Relaxed crystal structures

Ho3GaSe2 (Immm), relaxed in r2SCAN:
{"group": "Immm", "cell": {"a": 3.98, "b": 5.764, "c": 12.529}, "sites": [["Ho", "2a", 0, 0, 0], ["Ho", "4i", 0, 0, 0.3368], ["Ga", "2d", 0.5, 0, 0.5], ["Se", "4j", 0.5, 0, 0.1694]]}

GaSe2 (P-1), relaxed in r2SCAN:
{"group": "P-1", "cell": {"a": 3.868, "b": 5.593, "c": 7.862, "alpha": 101.1, "beta": 96.62, "gamma": 97.49}, "sites": [["Ga", "2i", 0.2104, 0.4988, 0.3332], ["Se", "2i", 0.1619, 0.6855, 0.0923], ["Se", "2i", 0.3301, 0.7664, 0.6308]]}

Mg2Ga2Se5 (P-3m1), relaxed in r2SCAN:
{"group": "P-3m1", "cell": {"a": 3.898, "c": 16.295}, "sites": [["Mg", "2d", "1/3", "2/3", 0.098], ["Ga", "2d", "1/3", "2/3", 0.6749], ["Se", "1a", 0, 0, 0], ["Se", "2d", "1/3", "2/3", 0.3912], ["Se", "2d", "1/3", "2/3", 0.8167]]}

Pr2GaSe (Cmcm), relaxed in r2SCAN:
{"group": "Cmcm", "cell": {"a": 4.413, "b": 23.564, "c": 4.21}, "sites": [["Pr", "4c", 0, 0.0658, 0.25], ["Pr", "4c", 0, 0.3188, 0.25], ["Ga", "4c", 0, 0.4639, 0.25], ["Se", "4c", 0, 0.1917, 0.25]]}

GaSe2 (Fdd2), relaxed in r2SCAN:
{"group": "Fdd2", "cell": {"a": 6.143, "b": 8.158, "c": 11.921}, "sites": [["Ga", "8a", 0, 0, 0], ["Se", "16b", 0.0129, 0.2429, 0.596]]}
